Relaxed point defects in TaTiAl2Fe4 (P4/mmm)

Each is one defect in a periodic cell, named by the atoms that it adds and removes. Nearby atoms may have rearranged, and its site needn't be the most stable one. Unless it was free, the lattice is the bulk crystal's, which may come from another functional.

One interstitial H atom (Al8Fe16HTa4Ti4, net moment 2.5 μB), relaxed in r2SCAN with the lattice free:
33
Lattice="0 0 -11.6765 0 -8.243 0 -4.1325 4.1215 17.5148" pbc="T T T"
Fe -0.012 -6.168 -10.196
Fe -0.012 -2.039 -10.196
Al -0.026 -4.104 -8.75
Al -0.092 0.018 -8.75
Fe -0.012 -6.168 -7.303
Fe -0.012 -2.039 -7.304
Ta -0.006 -4.103 -5.843
Ta -0.024 0.018 -5.819
Fe -0.022 -6.16 -4.357
Fe -0.022 -2.047 -4.358
Al -0.007 -8.225 -2.911
Fe -0.022 -6.16 -1.466
Fe -0.022 -2.047 -1.465
Fe -2.082 0.018 -1.475
Fe -2.073 -4.104 -1.38
Ta -0.006 -4.103 0.02
Al -2.083 -2.037 0.017
Ta -0.024 0.018 -0.004
Al -2.082 2.073 0.017
Fe -2.083 -4.103 1.477
Fe -2.086 0.018 1.47
Ti -2.086 -6.156 2.927
Ti -2.086 -2.051 2.927
Fe -2.083 -4.103 4.376
Fe -2.086 0.018 4.383
Al -2.083 -2.037 5.836
Al -2.082 2.073 5.836
Fe -2.073 -4.104 7.234
Fe -2.082 0.018 7.328
H -2.323 -4.089 8.765
Ti -2.083 -2.008 8.765
Ti -2.083 2.045 8.765
Al -4.111 0.018 14.603
